Relaxed structures from a DFT study of randomly placed Os atoms on Al sites in OsAl (Pm-3m); 6.1 per 100 lattice sites, or 12% of the Al sites

They can include metastable forms, forms that only their symmetry keeps from distorting, and reference structures, such as a clean host or a free molecule. Many lattices were held, and may come from another functional. Learned potentials proposed many of the starting structures, and made any amorphous part.

A periodic cell (93 Al and 119 Os atoms), relaxed in PBEsol with the lattice free:
212
Lattice="-0.0003 -11.9949 6.0156 3.0092 -6.0006 -12.0375 15.0494 3.0005 3.0103" pbc="T T T"
Al 3.027 -6.012 -12.011
Os 4.493 -7.542 -10.508
Al 9.099 -6.065 -9.065
Al 2.993 -9.025 -8.989
Al 6.017 -9.01 -9.006
Al 2.938 -6.082 -9.05
Al 6.037 -6.034 -9.039
Al 12.022 -6.025 -9.043
Os 4.413 -4.52 -7.64
Os 7.608 -4.513 -7.611
Os 4.513 -13.493 -7.532
Os 4.504 -10.494 -7.526
Os 7.538 -10.471 -7.518
Os 10.555 -10.481 -7.5
Os 4.527 -7.466 -7.517
Os 7.517 -7.465 -7.506
Os 10.545 -7.519 -7.522
Os 13.558 -7.487 -7.531
Os 10.536 -4.51 -7.533
Os 13.559 -4.531 -7.535
Os 16.525 -4.525 -7.536
Os 6 -5.795 -6.052
Os 5.968 -3.227 -6.099
Al 9.056 -3.006 -6.064
Al 3.008 -15 -5.998
Os 5.988 -14.968 -5.959
Al 3.005 -11.973 -6.015
Al 9.032 -11.971 -6.036
Al 6.034 -11.936 -6.012
Al 12.063 -11.943 -6.03
Al 3.022 -8.978 -6.014
Al 6.003 -8.989 -6.029
Al 9.017 -8.976 -6.021
Al 12.079 -8.982 -6.03
Al 15.027 -8.996 -6.001
Al 18.015 -8.934 -5.989
Al 2.969 -6.036 -6.024
Al 9.066 -6.011 -6.018
Al 12.025 -6.011 -6.013
Al 15.044 -6.019 -6.003
Al 12.087 -3.088 -6.03
Al 2.993 -2.968 -6.036
Al 15.032 -2.978 -5.976
Os 10.575 -13.475 -4.563
Os 7.505 -7.447 -4.561
Os 10.603 -1.515 -4.601
Os 4.507 -16.527 -4.487
Os 7.523 -16.499 -4.478
Os 4.51 -13.459 -4.522
Os 7.538 -13.46 -4.517
Os 13.524 -13.491 -4.52
Os 4.514 -10.494 -4.513
Os 7.554 -10.487 -4.508
Os 10.526 -10.471 -4.515
Os 13.548 -10.489 -4.508
Os 16.544 -10.478 -4.501
Os 10.544 -7.513 -4.519
Os 13.529 -7.486 -4.499
Os 16.529 -7.501 -4.486
Os 4.55 -7.446 -4.512
Os 1.554 -4.472 -4.505
Os 4.452 -4.49 -4.462
Os 7.596 -4.46 -4.484
Os 10.49 -4.469 -4.491
Os 13.555 -4.523 -4.513
Os 16.522 -4.512 -4.514
Os 13.504 -1.481 -4.536
Os 16.588 -1.481 -4.53
Al 9.087 -14.962 -3.056
Al 2.982 -14.934 -3.064
Al 3.011 -9 -3.055
Al 6.059 -9.025 -3.065
Al 6.022 -14.971 -3.027
Al 12.02 -15.021 -3.027
Os 14.999 -14.957 -2.972
Al 2.978 -11.954 -3
Al 6.011 -11.975 -3.005
Os 9.092 -12.018 -2.978
Al 12.049 -11.967 -3.024
Al 15.044 -11.972 -2.997
Al 9.004 -8.954 -3.006
Al 12.044 -8.996 -3.017
Al 15.018 -8.971 -2.985
Al 2.974 -6.042 -3.019
Al 6.08 -5.953 -3.026
Al 9.043 -6.045 -2.979
Al 12.01 -5.987 -3.017
Al 15.045 -6 -2.99
Al 3.002 -2.962 -2.953
Al 6.006 -3 -3.002
Al 12.073 -3.027 -3.034
Al 15.047 -2.967 -3.003
Os 9.06 -2.771 -2.975
Os 1.426 -7.505 -1.564
Os 4.585 -7.5 -1.589
Os 4.512 -13.517 -1.54
Os 7.502 -13.528 -1.498
Os 10.588 -13.494 -1.491
Os 13.514 -13.489 -1.505
Os 16.553 -13.513 -1.507
Os 7.526 -10.503 -1.513
Os 10.525 -10.457 -1.511
Os 13.532 -10.488 -1.49
Os 16.55 -10.483 -1.516
Os 1.52 -10.444 -1.465
Os 4.485 -10.446 -1.497
Os 7.479 -7.498 -1.491
Os 10.548 -7.509 -1.495
Os 13.506 -7.49 -1.502
Os 16.554 -7.49 -1.504
Os 1.52 -4.546 -1.475
Os 4.478 -4.548 -1.523
Os 10.524 -4.465 -1.526
Os 13.534 -4.506 -1.521
Os 16.535 -4.503 -1.49
Os 7.547 -4.449 -1.538
Os 1.49 -1.493 -1.515
Os 4.546 -1.487 -1.505
Os 13.482 -1.48 -1.505
Os 7.46 -1.487 -1.435
Os 10.627 -1.496 -1.44
Al 15.015 -2.949 -0.067
Al 3.043 -12.017 -0.021
Al 5.968 -11.959 -0.048
Al 9.027 -12.009 -0.045
Al 15.052 -11.996 -0.007
Al 12.046 -11.926 -0.025
Al 6.012 -9.01 0.007
Al 9.015 -8.981 0.004
Al 12.05 -8.977 0.029
Al 15.041 -8.972 -0.025
Os 3.023 -8.777 -0.005
Os 3.025 -6.205 -0.009
Al 6.028 -5.964 0.011
Al 9.035 -5.992 -0.034
Al 12.031 -5.98 0.007
Al 15.009 -6.04 -0.04
Al 5.965 -3.066 0.025
Al 12.069 -3.075 0.033
Al 3.032 -2.99 -0.015
Al 9.046 -3.029 0.011
Al 3.028 -0.069 0.05
Al 9.059 -0.028 0.046
Al 12.066 0.044 0.049
Al 15.053 -0.018 -0.04
Al 5.965 0.011 0.066
Os 7.46 -13.527 1.4
Os 1.515 -13.474 1.504
Os 4.545 -13.533 1.464
Os 7.534 -10.551 1.503
Os 4.488 -10.454 1.507
Os 10.494 -10.536 1.487
Os 13.557 -10.481 1.505
Os 16.539 -10.473 1.487
Os 1.545 -10.444 1.499
Os 7.494 -7.503 1.507
Os 10.521 -7.484 1.492
Os 13.539 -7.496 1.522
Os 1.532 -4.542 1.477
Os 4.466 -4.541 1.499
Os 7.543 -4.509 1.496
Os 10.525 -4.512 1.509
Os 13.584 -4.503 1.503
Os 4.509 -1.539 1.54
Os 7.528 -1.533 1.453
Os 10.56 -1.516 1.472
Os 13.559 -1.497 1.498
Os 10.544 1.501 1.512
Os 13.547 1.513 1.51
Os 1.457 -7.487 1.603
Os 4.579 -7.5 1.603
Os 9.036 -12.206 2.983
Al 3.041 -12.01 2.989
Al 5.995 -12.025 2.966
Al 12.049 -11.957 2.984
Al 15.044 -12.026 3.006
Al 3.027 -8.99 3.041
Al 9.052 -8.987 2.993
Al 11.984 -9.019 2.982
Os 15.074 -9.006 3.016
Al 9.023 -5.999 3.016
Al 12.041 -5.987 3.003
Al 15.031 -5.993 3.037
Al 6.059 -5.926 3.035
Al 6.044 -3.011 3.003
Al 9.038 -2.989 3.007
Al 12.042 -3.009 2.992
Al 15.021 -2.995 3.029
Al 12.034 -0.029 2.98
Os 15.066 -0.007 3.004
Os 6.143 -9.072 3.118
Al 3.028 -5.976 3.068
Os 7.558 -10.584 4.513
Os 10.498 -10.559 4.499
Os 1.556 -10.53 4.52
Os 4.496 -10.499 4.53
Os 13.531 -10.476 4.512
Os 4.522 -7.5 4.515
Os 7.534 -7.498 4.544
Os 10.538 -7.49 4.51
Os 13.531 -7.501 4.504
Os 10.553 -4.484 4.492
Os 13.531 -1.495 4.517
Os 13.559 -4.493 4.551
Al 6.01 -9.005 6.048
Al 9.072 -9.019 5.991
Al 11.999 -9 5.984
Al 15.049 -9.016 6.002
Al 12.004 -5.976 6.021
Os 14.984 -6.088 6.138
Os 7.548 -10.495 7.481
Os 13.515 -7.542 7.527

A periodic cell (93 Al and 119 Os atoms), relaxed in PBEsol with the lattice free:
212
Lattice="-2.9994 6.0274 -12.0168 2.9986 -12.0555 -6.0087 -14.9925 -3.0134 -0.0009" pbc="T T T"
Al -0.019 -6.015 -18.009
Os -7.533 -4.577 -16.557
Os -13.509 -7.485 -16.531
Os -10.539 -7.498 -16.524
Os -7.498 -7.522 -16.511
Os -4.463 -7.495 -16.523
Os -4.412 -4.582 -16.542
Os -1.532 -4.542 -16.521
Os -5.978 -3.009 -15.215
Al -15.058 -5.971 -15.073
Al -12.01 -9.022 -15.032
Os -9.1 -9.007 -14.957
Al -2.959 -6.06 -14.964
Al -11.991 -5.975 -15.038
Al -9.013 -6.017 -15.005
Al -5.981 -6.035 -15.006
Os -12.017 -3.077 -15.048
Al -8.977 -3.051 -15.033
Al -15.044 -3.049 -15.047
Al -2.975 -3.012 -14.998
Os 0.123 -5.971 -14.935
Os -7.456 -4.509 -13.553
Os -7.497 -1.526 -13.568
Os -13.522 -10.62 -13.533
Os -10.52 -10.57 -13.512
Os -1.454 -7.554 -13.518
Os -10.54 -7.477 -13.483
Os -7.511 -7.51 -13.54
Os -4.482 -7.517 -13.513
Os -13.492 -7.431 -13.495
Os -13.515 -4.53 -13.515
Os -10.484 -4.514 -13.509
Os -4.485 -4.5 -13.544
Os -1.493 -4.512 -13.506
Os -10.498 -1.552 -13.513
Os -16.468 -1.492 -13.514
Os -13.488 -1.534 -13.525
Os -4.513 -1.529 -13.543
Os -1.517 -1.512 -13.492
Os -7.482 1.529 -13.511
Os -4.499 1.521 -13.492
Os -12.129 -9.09 -12.125
Al -6 -8.984 -12.092
Os -11.943 -0.057 -12.053
Al -0.021 -9.093 -11.99
Al -9.009 -9.029 -12.031
Al -2.976 -9.037 -12.029
Al -15.027 -6.01 -11.973
Al -8.977 -6.03 -11.99
Al -5.974 -6.005 -12.006
Al -2.985 -6.05 -12.002
Al -0.014 -6.028 -11.985
Al -12.012 -3.072 -11.952
Al -15.002 -3.029 -12.02
Al -8.952 -3.034 -12.018
Al -5.981 -3.022 -11.993
Al -3.029 -3.003 -11.99
Al -15.01 -0.004 -12.017
Al -8.951 0.012 -11.98
Al -6.001 -0.031 -12.024
Al -3.013 0.001 -12.008
Al -15.041 3.002 -11.971
Al -5.982 3.046 -11.999
Al -3.01 3.011 -11.998
Al -11.992 -5.945 -11.932
Al -12.025 3.018 -11.864
Al -8.944 3.022 -11.942
Os -7.453 -10.515 -10.564
Os -10.529 -7.568 -10.559
Os -13.482 -10.572 -10.504
Os -10.46 -10.571 -10.525
Os -4.554 -10.504 -10.546
Os -7.502 -7.56 -10.54
Os -4.497 -7.567 -10.521
Os -1.456 -7.57 -10.521
Os -13.491 -7.53 -10.509
Os -13.538 -4.512 -10.481
Os -10.459 -4.504 -10.501
Os -7.498 -4.539 -10.509
Os -4.477 -4.545 -10.491
Os -1.493 -4.52 -10.526
Os -16.478 -1.514 -10.541
Os -13.505 -1.51 -10.531
Os -10.475 -1.518 -10.523
Os -7.507 -1.513 -10.511
Os -4.492 -1.487 -10.487
Os -1.507 -1.493 -10.508
Os -16.499 1.495 -10.496
Os -13.508 1.47 -10.495
Os -10.509 1.515 -10.485
Os -7.478 1.519 -10.515
Os -4.53 1.498 -10.527
Os -4.474 4.543 -10.484
Al -2.949 -6.099 -9.066
Al -6.002 -3.018 -9.056
Al -3.041 2.942 -9.061
Al -11.972 -12.078 -9.012
Os -8.765 -12.078 -9.018
Os -5.992 -12.075 -9.006
Al -11.964 -9.054 -9.02
Al -0.033 -9.086 -8.982
Al -9.009 -9.023 -9.024
Al -5.994 -8.984 -8.996
Al -2.989 -9.028 -9.018
Al -9.012 -6.073 -9.041
Al -6.011 -6.061 -9.048
Al -11.981 -6.017 -9.04
Al -0.003 -6.025 -9.018
Al -15.021 -3.013 -8.98
Al -12 -3.023 -9.006
Al -8.976 -3.019 -9.001
Al -2.984 -3.008 -9.042
Al -0.045 -3.009 -8.989
Al -14.999 -0.046 -9.019
Al -11.982 -0.04 -9.021
Al -8.991 0.015 -9.016
Al -6.02 0.008 -9.019
Al -2.972 0.047 -9.043
Al -8.959 3.036 -9.01
Al -5.993 3.015 -8.996
Os -13.484 -10.549 -7.554
Os -13.486 -7.519 -7.553
Os -4.454 -4.587 -7.559
Os -10.455 -13.556 -7.512
Os -10.456 -10.572 -7.545
Os -1.573 -10.562 -7.49
Os 1.506 -10.557 -7.512
Os -7.445 -10.501 -7.477
Os -1.5 -7.56 -7.477
Os -10.515 -7.534 -7.511
Os -7.507 -7.531 -7.509
Os -4.458 -7.54 -7.471
Os -13.516 -4.531 -7.517
Os -10.493 -4.549 -7.534
Os -7.499 -4.541 -7.53
Os -1.543 -4.536 -7.531
Os -13.498 -1.504 -7.523
Os -10.485 -1.509 -7.528
Os -7.474 -1.518 -7.502
Os -4.469 -1.463 -7.52
Os -1.545 -1.498 -7.508
Os -10.511 1.526 -7.529
Os -7.503 1.508 -7.497
Os -4.505 1.483 -7.501
Os -1.511 1.53 -7.5
Os -4.505 -10.493 -7.441
Os -5.831 -3.069 -6.182
Al 0.035 -12.099 -6.074
Al 0.025 -9.049 -6.064
Al -6.029 -6.021 -6.056
Al 0.036 -5.975 -6.094
Al -9.009 -3.053 -6.116
Al -12.023 -3.035 -6.068
Al -8.994 -0.01 -6.058
Al -12.021 -12.056 -6.049
Al -6.011 -12.094 -6.019
Al -2.984 -12.091 -6.02
Al -8.998 -12.023 -6.044
Al -12.016 -9.038 -6.025
Al -9.022 -9.012 -6.037
Al -6.007 -8.955 -5.975
Al -12.012 -6.019 -6.039
Al -9.006 -6.036 -6.025
Al -2.979 -6.029 -6.004
Al -15.013 -3.008 -6.026
Al -2.955 -3.014 -5.977
Al -0.014 -3.026 -6.022
Al -14.967 -0.068 -5.951
Al -11.985 -0.015 -6.029
Al -6.013 0.022 -6.009
Al -2.992 0.018 -5.973
Os -2.967 -8.987 -5.776
Os -10.514 -10.542 -4.553
Os -7.477 -10.533 -4.552
Os -10.451 -1.565 -4.566
Os -7.521 -1.577 -4.578
Os -13.477 -7.511 -4.509
Os -10.505 -7.531 -4.495
Os -7.501 -7.505 -4.467
Os 1.436 -7.522 -4.544
Os -4.565 -7.431 -4.467
Os -1.39 -7.448 -4.5
Os -1.488 -4.555 -4.505
Os -13.502 -4.517 -4.516
Os -10.491 -4.497 -4.533
Os -7.484 -4.484 -4.538
Os -4.514 -4.544 -4.495
Os -13.436 -1.507 -4.493
Os -4.548 -1.492 -4.499
Os -1.491 -1.504 -4.501
Os -4.55 1.452 -4.458
Os -1.503 1.508 -4.488
Os -11.948 -5.969 -2.986
Al -9.018 -5.991 -3.008
Al -2.965 -6.007 -2.96
Al -14.981 -3.001 -3.012
Al -12.017 -3.02 -3.016
Al -9.007 -3.034 -3.036
Al -5.975 -2.997 -3.022
Al -2.99 -3.002 -3.014
Al -0.005 -3.026 -3.009
Os -6.245 -0.024 -2.996
Al -2.98 -0.007 -2.985
Al 0.041 -5.975 -2.937
Os -6.135 -5.927 -2.858
Os -13.503 -4.511 -1.482
Os -10.47 -1.582 -1.452
Os -4.531 -1.502 -1.534
Os -1.471 -1.521 -1.506
Os -10.488 -4.481 -1.449
Os -7.533 -4.433 -1.433
Os -7.544 -1.59 -1.444

A periodic cell (93 Al and 119 Os atoms), relaxed in PBEsol with the lattice free:
212
Lattice="-0.0033 -5.9871 12.1045 -8.9933 8.9742 6.0516 -11.9918 -8.9778 -3.0215" pbc="T T T"
Os -13.552 -7.506 -1.474
Os -10.523 -7.481 -1.5
Os -7.6 -4.566 -1.288
Al -11.995 -8.995 0.012
Al -14.994 -5.997 0.041
Al -6.029 -3.036 -0.037
Al -12.031 -6.01 0.057
Al -9.105 -6.031 0.116
Al -9.097 -2.965 0.09
Os -4.465 -1.478 1.216
Os -13.547 -7.544 1.496
Os -16.478 -4.508 1.518
Os -13.491 -4.468 1.513
Os -4.47 -4.45 1.487
Os -13.512 -1.477 1.516
Os -7.465 -1.466 1.471
Os -1.524 -1.481 1.481
Os -10.496 -1.44 1.54
Os -4.461 1.499 1.479
Os -10.547 -7.493 1.553
Os -10.533 -4.483 1.559
Os -7.465 -4.421 1.557
Al -9.008 -9.001 3.003
Al -14.962 -5.961 3.049
Al -12.031 -5.974 3.03
Al -8.979 -5.952 3.013
Al -5.998 -5.985 2.993
Al -14.992 -2.993 3.03
Al -12.005 -2.951 3.04
Al -9.012 -2.952 3.025
Os -5.8 -2.778 3.003
Os -3.184 -2.779 3.029
Os -5.791 -0.185 3.024
Os -3.194 -0.183 3.044
Al -14.985 -0.01 3.023
Al -12.016 0.025 3.037
Al -8.983 0.003 3.046
Al -5.995 2.991 3.036
Al -12.002 -8.963 3.068
Al -17.959 -3.04 3.058
Os -17.877 0.116 3.072
Al -8.928 2.924 3.056
Os -10.496 -10.496 4.505
Os -10.481 -7.445 4.501
Os -7.503 -7.444 4.527
Os -10.496 -4.473 4.526
Os -4.508 -4.466 4.549
Os -7.441 -4.426 4.5
Os -19.509 -1.499 4.5
Os -7.427 1.445 4.524
Os -13.558 1.534 4.513
Os -10.485 1.483 4.545
Os -10.475 4.457 4.508
Os -13.473 -10.469 4.579
Os -13.477 -7.452 4.565
Os -16.476 -4.475 4.576
Os -13.482 -4.472 4.552
Os -16.505 -1.496 4.559
Os -13.508 -1.486 4.558
Os -10.472 -1.481 4.56
Os -7.459 -1.498 4.572
Os -1.531 -1.499 4.581
Os -16.491 1.534 4.61
Os -4.499 1.472 4.592
Os -13.498 4.463 4.562
Os -7.484 4.489 4.562
Os -4.504 -1.5 4.836
Al -11.978 -11.973 6.007
Al -11.922 -8.93 6.013
Al -9.054 -8.947 5.96
Al -9.027 -5.962 6.018
Os -5.943 -5.998 6.027
Al -11.997 0.005 6.047
Al -8.995 2.997 6.039
Al -11.904 5.931 5.973
Al -9.003 5.948 6.041
Al -14.981 -8.964 6.055
Al -14.968 -5.988 6.078
Al -11.976 -5.983 6.057
Al -18.025 -2.992 6.058
Al -14.959 -3.006 6.081
Al -11.987 -2.982 6.055
Al -9.011 -3.018 6.06
Al -0.038 -3.032 6.076
Al -18.064 -0.035 6.096
Al -14.973 0.002 6.077
Al -8.992 0.03 6.07
Al -11.953 2.958 6.051
Al -6.008 3.018 6.077
Al -6.048 -3.043 6.165
Al -2.945 -3.05 6.156
Al -6.046 0.06 6.175
Al -2.952 0.051 6.167
Al -14.945 2.96 6.156
Os -13.413 -10.451 7.538
Os -16.491 -7.51 7.55
Os -7.495 -7.503 7.544
Os -16.501 -4.506 7.544
Os -16.5 -1.51 7.525
Os -10.474 -10.484 7.562
Os -4.525 -7.6 7.572
Os -13.459 -7.513 7.567
Os -10.432 -7.514 7.599
Os -7.508 -4.559 7.553
Os -1.489 -4.556 7.618
Os -13.473 -4.512 7.579
Os -10.496 -4.507 7.562
Os -4.494 -4.538 7.597
Os -19.551 -1.522 7.585
Os -13.488 -1.496 7.59
Os -10.481 -1.497 7.578
Os -7.525 -1.51 7.56
Os -4.497 -1.511 7.618
Os -16.525 1.488 7.555
Os -13.466 1.502 7.577
Os -10.478 1.516 7.561
Os -7.514 1.547 7.583
Os -4.492 1.538 7.588
Os -10.533 4.535 7.607
Os -7.52 4.494 7.578
Al -17.959 -2.977 9.048
Al -15.035 -3.043 9.027
Al -11.978 -3.012 9.041
Al -8.964 -3.044 9.038
Al -15.047 0.043 9.017
Al -11.956 0.008 9.027
Al -8.955 0.052 9.044
Al -12.005 -14.927 9.091
Al -11.979 -11.994 9.093
Al -9.012 -11.961 9.083
Os -6.219 -9.153 9.134
Os -8.821 -9.104 9.092
Al -11.96 -8.969 9.099
Al -14.991 -8.949 9.099
Al -17.964 -6.002 9.055
Al -15.004 -6.015 9.07
Al -11.97 -6.013 9.079
Al -9.004 -5.992 9.08
Al -6.007 -6.011 9.093
Al -3.029 -6.027 9.096
Al -6.03 -3.01 9.074
Al -2.972 -3.001 9.068
Al -6.041 0.019 9.058
Al -11.986 2.983 9.079
Al -9.017 3.021 9.099
Al -6.015 3 9.091
Al -9.011 5.981 9.087
Os -4.548 -7.545 10.545
Os -13.55 -1.48 10.472
Os -10.398 -1.514 10.505
Os -13.458 -10.483 10.631
Os -10.496 -10.487 10.619
Os -16.51 -7.518 10.608
Os -13.477 -7.493 10.595
Os -10.454 -7.491 10.575
Os -19.488 -4.504 10.551
Os -16.501 -4.518 10.571
Os -13.46 -4.482 10.561
Os -10.514 -4.46 10.601
Os -7.514 -4.518 10.571
Os -4.477 -4.451 10.576
Os -1.452 -4.485 10.556
Os -16.47 -1.488 10.563
Os -7.522 -1.503 10.583
Os -4.523 -1.502 10.577
Os -13.461 1.46 10.591
Os -10.518 1.457 10.597
Os -7.504 1.502 10.614
Os -10.56 4.53 10.563
Os -7.509 4.491 10.616
Os -7.536 -7.486 10.658
Al -6.002 -5.894 12.028
Al -2.947 -5.916 11.996
Al -18.042 -3.034 12.013
Al -14.944 -3.033 11.988
Os -2.913 -2.813 12.016
Al -15.002 0.011 12.05
Al -14.989 -8.98 12.102
Al -11.967 -8.932 12.143
Al -17.979 -6.001 12.081
Al -14.969 -5.987 12.083
Al -12.011 -5.976 12.115
Al -9.045 -5.923 12.124
Al -8.954 -3.035 12.121
Al -6.048 -3.009 12.094
Os -11.98 -2.807 12.058
Os -11.97 -0.224 12.055
Al -8.993 -0.001 12.096
Al -5.973 -0.037 12.081
Al -11.968 2.971 12.118
Al -9.04 2.982 12.066
Os -16.536 -1.542 13.427
Os -16.512 -7.478 13.623
Os -19.488 -4.508 13.604
Os -16.476 -4.448 13.575
Os -13.53 -4.4 13.62
Os -10.527 -4.446 13.604
Os -4.497 -1.552 13.622
Os -7.51 -1.488 13.618
Os -10.549 1.441 13.609
Os -7.473 1.456 13.581
Os -7.439 -4.547 13.663
Os -13.536 -1.482 13.654
Os -10.437 -1.524 13.672
Os -8.867 2.864 15.053
Al -11.996 -3.021 15.157
Os -15.168 -2.825 15.169
Al -11.968 -0.019 15.174
Al -8.964 -0.01 15.169
Al -5.999 -0.025 15.156
Os -10.451 1.516 16.628
Os -7.453 1.504 16.713
